Relaxed structures: amorphous Mo74N14Co12

A learned potential made each cell by melting and quenching, and DFT then relaxed it at 0 K.

A cell of the glass, with its volume free (12 Co, 74 Mo and 14 N atoms), relaxed in r2SCAN:
100
Lattice="11.1598 0 0 0 11.1598 0 0 0 11.1598" pbc="T T T"
Co 6.173 3.665 0.101
Mo 1.358 4.889 0.182
Mo 6.262 10.5 0.394
Mo 10.313 8.786 0.51
Mo 7.517 7.881 0.568
Mo 7.769 1.745 0.662
Mo 4.629 8.52 0.845
Mo 10.819 0.463 1.19
Mo 8.235 4.607 1.167
Mo 1.826 2.237 1.344
Mo 4.75 1.646 1.448
Mo 3.907 4.238 1.376
Mo 1.869 9.473 1.401
N 2.918 0.434 1.615
Mo 5.826 6.073 1.733
Mo 2.959 6.701 1.786
N 11.018 2.523 1.88
Mo 8.662 10.162 1.891
Co 0.435 6.946 2.049
Mo 10.724 4.645 2.331
N 3.414 8.539 2.478
Mo 9.196 2.272 2.732
Mo 8.977 7.086 2.656
Mo 6.797 0.52 2.839
N 7.476 5.42 2.843
Mo 6.351 3.397 2.857
Mo 6.529 8.92 2.882
Mo 4.186 10.399 2.869
Mo 10.971 9.152 3.092
Mo 1.582 0.09 3.327
Co 3.543 3.132 3.335
Mo 1.783 5.032 3.396
Mo 0.755 2.468 3.873
Mo 4.229 5.616 4.036
Mo 9.811 0.172 4.131
Mo 2.251 8.276 4.093
Mo 8.658 4.456 4.248
Mo 6.72 6.556 4.35
Mo 4.616 1.34 4.424
Mo 11.037 6.848 4.617
Mo 8.668 8.837 4.7
N 2.26 1.426 4.937
Mo 7.547 1.794 4.997
N 6.577 8.486 4.982
N 8.183 10.914 5.288
Co 9.879 2.39 5.436
Mo 4.555 8.076 5.449
Mo 6.099 10.469 5.378
Mo 5.556 3.729 5.462
Co 0.303 9.858 5.491
Mo 2.836 10.573 5.55
Mo 2.741 3.32 5.706
Mo 11.14 4.417 5.674
Co 8.962 6.332 5.861
Mo 2.447 5.982 6.006
N 4.504 0.373 6.301
Mo 0.767 1.289 6.382
Mo 8.237 3.655 6.807
Mo 6.448 5.681 6.804
Mo 9.215 0.383 6.936
Mo 1.903 8.224 6.909
Mo 10.038 8.52 6.936
N 4.443 2.942 6.986
Mo 6.043 1.472 7.129
Mo 7.005 8.218 7.059
Co 0.146 6.223 7.231
Co 3.839 4.643 7.608
N 8.553 9.584 7.693
Mo 4.383 9.919 7.732
Mo 4.434 7.064 7.787
Mo 3.349 1.416 7.857
Mo 1.459 3.725 7.988
Mo 1.292 10.413 8.018
N 10.908 0.743 8.326
Mo 10.263 2.712 8.257
Mo 8.898 6.09 8.278
Mo 5.925 3.793 8.534
Mo 7.131 10.649 8.566
Mo 2.035 6.074 8.894
Mo 7.897 2.138 9.13
Mo 0.01 7.962 9.133
Co 10.857 4.933 9.286
Mo 8.585 8.419 9.464
Mo 5.712 8.613 9.575
Mo 2.831 8.66 9.566
Mo 1.179 1.467 9.789
N 3.253 1.487 9.83
Co 8.49 4.273 9.77
Mo 5.374 1.321 9.919
Mo 9.738 0.206 9.984
Mo 3.488 3.497 10.046
Mo 6.798 6.076 10.009
N 5.142 4.758 10.177
N 7.543 0.403 10.286
Co 0.86 10.082 10.436
Mo 3.986 6.355 10.559
Mo 3.452 10.861 10.864
Mo 10.359 3.093 11.119
Co 1.31 7.397 11.071
Mo 9.893 6.195 11.153

A cell of the glass, with its volume free (12 Co, 74 Mo and 14 N atoms), relaxed in r2SCAN:
100
Lattice="11.1881 0 0 0 11.1881 0 0 0 11.1881" pbc="T T T"
Mo 0.379 7.211 0.09
Co 9.795 11.052 0.094
Mo 3.557 6.808 0.561
Mo 2.772 9.596 0.62
Mo 10.672 4.567 0.825
Mo 7.648 0.784 0.92
Co 7.693 7.423 0.989
N 6.431 10.229 0.97
Mo 9.587 9.03 1.208
Mo 5.71 2.581 1.518
Mo 1.279 2.826 1.483
N 7.821 2.767 1.532
Mo 5.973 5.701 1.547
Mo 5.304 8.511 1.492
Mo 9.823 2.165 1.815
Mo 3.233 0.863 1.906
Mo 3.657 4.089 1.993
Mo 0.894 8.522 2.193
Mo 1.691 5.872 2.259
N 3.891 9.991 2.302
Mo 10.064 6.693 2.414
Mo 0.167 11.11 2.363
Mo 8.327 4.566 2.49
Co 7.457 9.33 2.538
Mo 5.689 11.159 2.703
Co 3.164 8.391 2.986
N 2.52 2.644 3.104
Mo 8.759 0.009 3.239
N 1.772 0.086 3.498
Mo 7.188 7.127 3.452
Mo 4.272 6.385 3.609
Mo 10.997 4.615 3.721
Mo 10 8.828 3.933
Mo 5.918 4.289 4.045
N 7.827 3.511 4.12
Co 2.421 4.346 4.148
Mo 6.908 1.692 4.175
Mo 4.177 2.241 4.192
Mo 3.584 10.768 4.285
Mo 9.552 2.505 4.394
Co 5.325 8.696 4.549
Mo 1.271 1.488 4.824
Mo 1.393 6.832 4.792
Mo 1.21 9.716 4.765
Mo 9.294 6.523 5.061
N 7.882 0.08 5.205
N 0.27 3.262 5.266
Mo 7.758 9.127 5.368
N 2.439 8.382 5.621
Mo 9.98 11.129 5.594
Mo 5.808 11.15 5.731
Mo 6.282 6.614 5.83
Mo 8.091 4.266 6.018
Mo 3.984 4.783 5.967
N 6.047 4.62 6.194
Co 3.783 7.237 6.182
Co 1.866 3.455 6.395
Mo 10.893 4.992 6.519
Mo 5.74 2.656 6.683
Mo 3.772 9.752 6.735
Mo 3.41 1.4 6.812
Mo 10.263 8.827 6.829
Mo 7.988 1.33 6.948
Mo 10.574 2.344 6.857
N 10.023 6.823 6.985
Mo 1.096 11.08 7.136
Mo 1.703 8.438 7.517
Mo 5.965 8.56 7.547
Mo 1.92 5.676 7.657
Mo 8.234 6.861 7.849
Co 8.106 9.946 7.794
Co 6.182 4.961 8.117
Mo 3.719 3.739 8.442
Mo 5.683 11.112 8.363
Mo 10.251 0.039 8.614
N 10.541 3.327 8.632
Mo 8.569 3.799 8.564
Mo 4.109 6.462 8.613
Co 10.987 7.165 8.602
N 3.19 1.815 8.815
Mo 1.195 2.339 8.891
Mo 2.847 11.041 9.153
N 7.638 5.509 9.291
Mo 6.044 2.395 9.414
Mo 8.021 0.89 9.547
Mo 11.147 4.966 9.523
Co 2.075 7.255 9.688
Mo 4.155 8.869 9.724
Mo 9.331 8.772 9.754
Mo 0.648 9.544 9.842
Mo 6.235 6.836 10.142
Mo 6.954 9.4 10.344
Mo 10.134 2.316 10.406
Mo 4.921 4.56 10.674
Mo 2.175 4.786 10.705
Mo 9.08 6.245 10.687
Mo 3.41 2.256 10.82
Mo 5.059 0.152 10.955
Mo 7.61 3.846 11.044
Mo 0.969 0.69 11.159

A cell of the glass, with its volume free (12 Co, 74 Mo and 14 N atoms), relaxed in r2SCAN:
100
Lattice="11.1715 0 0 0 11.1715 0 0 0 11.1715" pbc="T T T"
Mo 6.995 7.173 0.039
Co 5.676 5.076 0.08
Mo 6.633 2.71 0.559
Mo 2.41 7.459 0.629
Mo 6.674 10.174 0.654
Mo 10.88 3.252 1.004
Mo 4.358 9.256 1.117
Mo 9.343 9.941 1.084
Mo 2.214 1.484 1.209
N 3.453 11.071 1.238
Mo 4.315 3.445 1.283
Mo 2.017 4.093 1.831
Mo 9.302 5.888 1.9
Mo 4.534 6.519 1.867
N 0.219 5.481 1.973
Mo 0.065 7.771 1.99
Mo 0.933 10.322 1.985
Co 10.042 0.941 2.122
Mo 5.259 0.833 2.273
Mo 7.304 8.122 2.308
N 6.992 1.879 2.421
Mo 6.716 5.23 2.359
N 9.323 8.187 2.429
Mo 8.633 3.085 2.459
Co 2.573 8.476 2.907
Mo 7.759 0.083 3.132
Mo 1.899 6.169 3.251
Mo 0.832 1.811 3.411
Mo 3.204 11.048 3.404
Mo 5.384 9.267 3.49
Mo 9.876 9.77 3.694
Mo 10.788 4.556 3.818
N 0.305 11.006 3.923
Mo 6.123 2.932 3.961
N 1.83 3.906 3.984
Mo 4.133 4.923 3.954
Mo 3.469 2.401 4.092
Mo 9.096 7.11 4.275
N 3.484 9.318 4.432
Co 9.744 2.286 4.515
Mo 8.269 4.586 4.649
Mo 6.141 6.629 4.551
Co 0.336 7.51 4.559
Co 6.009 0.506 4.903
Mo 1.537 9.69 4.969
Mo 7.306 9.02 5.14
Mo 3.346 7.491 5.23
Co 8.533 0.101 5.419
Mo 1.458 5.397 5.742
Mo 1.146 2.902 5.786
N 4.575 6.007 5.798
Mo 11.091 0.485 5.912
Mo 4.527 10.096 6.076
N 9.377 1.588 6.171
Mo 2.678 0.828 6.266
Co 10.32 6.164 6.308
Mo 7.47 2.336 6.355
Mo 9.596 8.858 6.476
N 0.236 9.69 6.528
Mo 5.569 4.458 6.634
Mo 7.767 5.935 6.756
Mo 9.951 3.672 6.853
Mo 5.076 1.652 7.027
Mo 5.527 7.719 7.026
Mo 1.063 7.776 6.953
Mo 7.094 10.538 7.255
Mo 3.033 3.46 7.581
N 9.146 7.206 7.571
Mo 3.445 6.117 7.729
Mo 3.155 9.1 7.905
Co 0.766 1.998 8.088
Mo 9.586 1.263 8.191
Mo 0.898 4.811 8.231
Mo 0.652 10.393 8.373
Mo 7.523 8.242 8.541
Mo 7.803 3.436 8.745
Co 10.417 8.008 8.75
Mo 2.877 0.845 8.889
Mo 9.536 5.673 8.925
N 4.979 1.092 8.977
Mo 6.283 5.561 9.023
Mo 5.246 10.052 9.082
Mo 9.212 10.225 9.325
Mo 6.985 0.961 9.387
Mo 4.875 3.26 9.402
Mo 1.655 7.439 9.369
Co 10.384 3.306 9.601
Mo 4.518 7.526 9.953
Mo 1.854 3.051 10.238
N 6.294 8.779 10.214
Mo 3.258 5.174 10.378
Mo 0.246 0.892 10.614
Mo 2.547 10.056 10.583
Mo 0.185 9.02 10.806
N 8.16 11.018 10.793
Co 9.457 7.355 10.874
Mo 4.53 1.031 10.985
Mo 0.28 5.654 10.973
Mo 8.968 1.706 11.095
Mo 8.402 4.639 11.052

A cell of the glass, with its volume free (12 Co, 74 Mo and 14 N atoms), relaxed in r2SCAN:
100
Lattice="11.187 0 0 0 11.187 0 0 0 11.187" pbc="T T T"
Mo 2.025 10.127 0.026
Mo 9.239 0.079 0.105
N 3.768 0.135 0.163
Mo 9.415 4.863 0.419
Mo 0.952 3.609 0.73
Mo 4.912 5.996 0.695
Mo 6.812 3.58 0.955
N 2.994 3.072 1.215
Mo 4.85 10.086 1.247
Mo 0.538 6.416 1.333
Mo 0.359 0.616 1.378
Mo 9.333 2.436 1.428
Mo 3.076 7.677 1.402
Mo 10.719 9.158 1.354
Mo 7.774 9.362 1.537
Mo 6.926 0.824 1.555
Mo 7.438 6.457 1.565
Mo 4.614 2.416 2.245
Mo 2.829 4.845 2.298
Co 9.585 6.971 2.292
N 1.141 8.069 2.315
N 5.118 0.468 2.683
N 4.047 8.898 2.672
Co 9.059 0.101 2.795
Co 11.069 4.473 2.873
Mo 5.884 7.948 2.938
Mo 2.136 9.732 2.935
N 1.693 0.531 2.999
Mo 5.715 4.777 3.026
Mo 8.565 4.549 3.117
Mo 1.365 2.349 3.681
Co 1.992 6.97 3.74
Mo 7.411 2.159 3.83
Co 11.152 8.391 3.777
Mo 8.768 8.954 3.774
Mo 10.004 2.197 3.896
Mo 6.435 10.744 4.028
Mo 3.641 0.483 4.051
N 5.549 2.956 4.112
Mo 11.169 10.83 4.137
Mo 3.594 3.355 4.633
Mo 4.274 6.116 4.647
Mo 10.391 6.254 4.569
Mo 7.707 6.591 4.614
Mo 4.069 8.853 4.741
N 5.795 7.513 5.026
Mo 1.628 5.242 5.338
Mo 6.59 4.299 5.487
Mo 8.747 11.062 5.526
N 1.591 3.106 5.603
Mo 9.398 4.286 5.738
Co 1.989 10.543 5.84
Mo 5.414 1.862 5.98
Mo 1.053 8.031 5.985
Mo 6.962 8.973 5.976
Co 9.597 8.22 6.06
Mo 0.005 1.639 6.157
Mo 2.741 1.712 6.598
Mo 8.161 2.193 6.581
Mo 4.423 10.569 6.627
Mo 3.792 4.555 6.945
Mo 5.978 6.434 6.886
Mo 3.429 7.608 6.913
Mo 10.943 10.277 6.949
Co 10.903 6.08 7.033
N 10.07 2.687 7.424
Mo 0.705 3.842 7.425
Mo 8.531 6.375 7.471
Mo 6.7 0.347 7.74
Mo 6.341 3.803 8.076
N 3.987 9.175 8.156
Mo 8.643 9.423 8.173
Mo 1.807 6.388 8.336
Co 10.829 8.033 8.322
Mo 5.924 8.528 8.339
Mo 9.474 0.833 8.435
Mo 1.857 9.371 8.387
Mo 4.446 1.832 8.551
Mo 1.444 0.83 8.653
Mo 9.213 4.021 8.667
N 4.386 3.864 8.858
Mo 4.575 5.9 9.179
Mo 2.302 3.682 9.265
Mo 4.337 10.661 9.541
N 9.006 5.904 9.616
N 7.528 8.644 9.679
Mo 11.173 5.474 9.865
Mo 10.965 10.137 9.86
Mo 7.682 2.242 10.074
Mo 3.507 8.064 10.065
Mo 10.876 2.294 10.184
Mo 7.099 5.345 10.15
Mo 7.018 10.657 10.228
Co 0.958 7.822 10.492
Mo 9.202 7.821 10.619
Co 2.42 5.718 10.869
Mo 2.572 1.651 10.986
Mo 4.432 3.734 10.957
Mo 6.041 8.121 11.047
Co 5.262 1.352 11.064

A cell of the glass, with its volume free (12 Co, 74 Mo and 14 N atoms), relaxed in r2SCAN:
100
Lattice="11.1949 0 0 0 11.1949 0 0 0 11.1949" pbc="T T T"
Mo 10.017 2.97 0.005
Mo 8.665 9.161 0.007
N 0.005 1.309 0.236
N 3.484 1.507 0.227
Mo 5.958 5.509 0.465
N 0.565 3.743 0.91
Mo 5.432 1.103 1.08
Mo 2.501 3.236 1.077
Mo 10.206 7.154 1.108
N 10.415 9.21 1.129
Co 2.201 9.225 1.348
Mo 10.128 11.181 1.293
Mo 7.04 7.76 1.361
Mo 2.75 0.466 1.842
Mo 4.781 9.718 1.768
Mo 8.328 2.104 2.14
Co 10.849 4.815 2.075
Mo 4.174 7.291 2.225
Mo 7.34 10.443 2.164
Mo 0.073 2.176 2.268
Mo 5.956 3.413 2.273
Mo 8.345 5.392 2.314
Mo 1.47 6.749 2.279
Mo 3.788 4.798 2.587
Mo 11.172 9.07 3.08
Co 8.794 7.914 3.191
Co 6.034 5.89 3.349
Co 6.54 1.267 3.659
Mo 3.794 2.049 3.684
N 4.49 8.756 3.735
Mo 1.385 3.933 3.81
Mo 2.411 9.231 3.77
Mo 9.378 0.218 3.94
Mo 1.299 0.685 3.875
Mo 9.659 3.667 3.937
N 8.15 9.634 3.924
Mo 10.686 6.419 4.089
Mo 4.852 10.803 4.112
Mo 6.455 8.396 4.153
Mo 6.933 3.783 4.49
Mo 2.603 6.249 4.456
Mo 8.202 6.242 5.022
Mo 4.339 4.183 5.107
Mo 11.069 1.99 5.484
Mo 9.418 8.888 5.466
Mo 8.146 1.88 5.601
Co 0.343 10.366 5.58
Mo 7.198 10.594 5.661
Mo 1.101 7.979 5.809
Mo 4.008 8.324 5.768
Mo 2.895 10.984 5.92
Mo 5.267 1.592 5.99
Mo 5.737 6.129 6.024
Mo 2.323 2.388 6.113
Mo 0.834 4.867 6.241
Mo 9.476 4.316 6.424
N 2.832 4.248 6.776
Co 10.06 6.808 6.777
Mo 9.543 0.39 6.975
Mo 6.991 3.804 7.044
Co 3.333 5.968 6.972
Mo 7.125 7.977 7.161
N 2.666 7.642 7.274
Mo 5.204 10.207 7.314
Co 0.981 0.427 7.684
Mo 4.56 3.566 7.748
Mo 10.699 9.29 7.788
Mo 0.076 2.756 8.12
Co 8.061 5.818 8.053
Mo 2.233 9.436 8.21
Mo 3.462 1.051 8.254
Mo 0.973 6.878 8.283
Mo 4.699 7.792 8.284
Mo 6.429 1.162 8.444
Mo 8.085 9.966 8.496
Co 10.369 5.029 8.727
N 8.513 0.866 8.788
Mo 2.169 4.094 8.771
Mo 8.741 2.938 8.889
Mo 5.798 5.559 9.012
Mo 9.618 7.493 9.249
N 4.873 11.079 9.162
N 1.208 10.862 9.5
Mo 10.381 0.504 9.682
N 2.022 5.891 9.735
N 3.396 8.695 9.683
Co 7.07 7.615 9.851
Mo 1.697 1.604 10.22
Mo 4.446 3.053 10.329
N 6.128 1.817 10.448
Mo 0.174 9.306 10.486
Mo 6.065 10.042 10.472
Mo 3.252 10.637 10.54
Mo 8.623 5.615 10.638
Mo 1.967 7.68 10.808
Mo 7.935 0.694 10.859
Mo 0.411 5.334 10.882
Mo 4.725 7.856 10.959
Mo 7.225 3.331 11.119
Mo 3.416 5.381 11.131

A cell of the glass, with its volume free (12 Co, 74 Mo and 14 N atoms), relaxed in r2SCAN:
100
Lattice="11.181 0 0 0 11.181 0 0 0 11.181" pbc="T T T"
N 10.272 1.695 0.014
Mo 2.325 9.51 0.006
Mo 1.818 3.128 0.055
N 2.549 7.451 0.104
Mo 3.668 0.91 0.247
Mo 9.759 7.621 0.346
Mo 5.339 5.867 0.369
Mo 11.179 5.074 0.657
Co 6.75 3.859 0.839
Mo 8.643 5.395 1.37
N 3.949 5.051 1.546
Mo 7.126 7.492 1.48
Mo 7.632 10.251 1.481
Mo 4.091 8.118 1.609
Mo 10.986 9.717 1.629
Mo 1.315 7.505 1.718
Mo 10.556 2.273 1.881
Mo 4.684 3.158 1.908
Mo 7.563 1.654 2.14
N 0.707 3.679 2.228
Mo 5.042 0.221 2.281
Mo 2.214 2.039 2.296
Mo 2.521 10.4 2.411
Mo 2.294 4.845 2.637
Co 10.233 7.112 2.721
Co 9.509 0.143 2.873
N 2.959 6.875 2.995
Mo 4.886 6.011 3.222
Mo 6.062 8.876 3.299
Mo 7.422 3.919 3.421
Mo 10.518 4.843 3.455
Mo 8.856 8.996 3.536
N 5.408 3.972 3.839
Mo 0.526 0.533 4.021
Mo 7.827 6.525 4.015
Co 5.564 2.027 4.114
Co 1.195 6.662 4.079
Mo 0.414 9.166 4.091
Mo 7.297 0.181 4.247
Mo 3.17 8.442 4.25
Mo 3.167 1.079 4.27
Mo 9.391 2.315 4.342
Mo 3.516 3.644 4.631
Mo 4.891 10.34 4.907
N 10.915 3.37 5.223
Co 10.065 7.185 5.252
N 9.915 9.183 5.352
Mo 9.029 4.764 5.637
Mo 1.086 4.831 5.748
Mo 3.535 6.135 5.717
Mo 5.731 7.497 5.657
Mo 6.004 4.586 5.801
Mo 9.397 0.125 5.972
N 0.377 0.566 5.994
Mo 7.951 8.959 5.999
Mo 7.39 2.248 6.082
Mo 1.391 7.894 6.25
Mo 1.476 2.304 6.331
Mo 2.232 10.799 6.326
Mo 4.413 1.691 6.531
N 4.364 10.783 6.891
Mo 6.531 10.921 7.038
Mo 7.799 6.399 7.112
Mo 4.043 8.717 7.132
Co 10.655 9.16 7.087
Mo 10.101 3.12 7.234
Mo 10.812 6.191 7.422
Mo 3.539 3.991 7.487
Mo 11.055 0.505 7.975
Mo 2.426 6.568 8.026
Mo 5.16 6.137 8.265
Mo 7.176 4.031 8.372
Co 8.783 10.257 8.358
Mo 8.33 1.462 8.477
Co 5.791 1.904 8.478
Mo 6.488 8.557 8.461
Mo 9.345 7.843 8.643
Mo 1.783 9.6 8.571
Mo 1.045 4.358 8.716
Mo 2.252 1.652 8.839
Mo 4.344 10.802 8.966
N 9.062 3.285 9.057
N 2.857 3.562 9.461
Co 6.815 10.865 9.497
Co 10.896 2.508 9.637
Mo 9.7 5.16 9.597
N 6.023 5.024 9.697
Mo 3.999 7.916 9.811
Mo 10.701 9.615 9.949
N 2.51 11.114 9.938
Mo 0.769 7.135 9.989
Mo 4.765 3.51 10.109
Mo 7.499 6.434 10.057
Co 7.965 8.965 10.435
Mo 2.709 5.487 10.74
Mo 9.025 0.195 10.853
Mo 0.778 0.563 11.036
Mo 6.166 1.421 10.999
Mo 8.667 2.969 11.077
Mo 5.557 9.523 11.161
